Relaxed surfaces of ScPaS4 (C2/m)

Miller indices refer to the conventional cell with roughly a = 14.4 Å, b = 4.0 Å, c = 6.6 Å, beta = 115.7°. A slab's termination, or an adsorbate's site, needn't be the most stable one. Unless it was free, the lattice is the bulk crystal's, which may come from another functional.

A (100) slab (3 Pa, 12 S and 3 Sc atoms), relaxed in r2SCAN+rVV10:
18
Lattice="3.925 0 0 0 6.5602 0 0 0 29.9072" pbc="T T F"
S 0 2.092 7.702
S 1.963 5.42 7.763
Pa 1.963 3.208 9.114
Sc 0 6.487 9.116
S 1.963 0.998 10.469
S 0 4.322 10.528
S 1.963 5.336 13.542
S 0 2.103 13.601
Sc 1.963 3.172 14.954
Pa 0 6.452 14.954
S 0 4.24 16.306
S 1.963 1.007 16.365
S 0 2.021 19.379
S 1.963 5.346 19.438
Pa 1.963 3.135 20.794
Sc 0 6.416 20.791
S 1.963 0.923 22.144
S 0 4.251 22.205

A (100) slab (4 Pa, 16 S and 4 Sc atoms), relaxed in r2SCAN+rVV10 with the first 8 atoms held:
24
Lattice="3.925 0 0 0 6.5602 0 0 0 35.693" pbc="T T F"
Sc 1.963 3.172 14.954
Pa 0 6.452 14.954
S 0 4.235 16.312
S 1.963 1.01 16.371
S 0 2.017 19.322
S 1.963 5.352 19.381
Pa 1.963 3.136 20.739
Sc 0 6.416 20.739
S 0 2.092 7.702
S 1.963 5.42 7.763
Pa 1.963 3.208 9.114
Sc 0 6.487 9.116
S 1.963 0.998 10.469
S 0 4.322 10.528
S 1.963 5.336 13.542
S 0 2.103 13.601
S 1.963 0.924 22.092
S 0 4.251 22.151
S 0 2.029 25.224
S 1.963 5.265 25.165
Sc 1.963 3.1 26.577
Pa 0 6.379 26.58
S 0 4.167 27.93
S 1.963 0.935 27.991
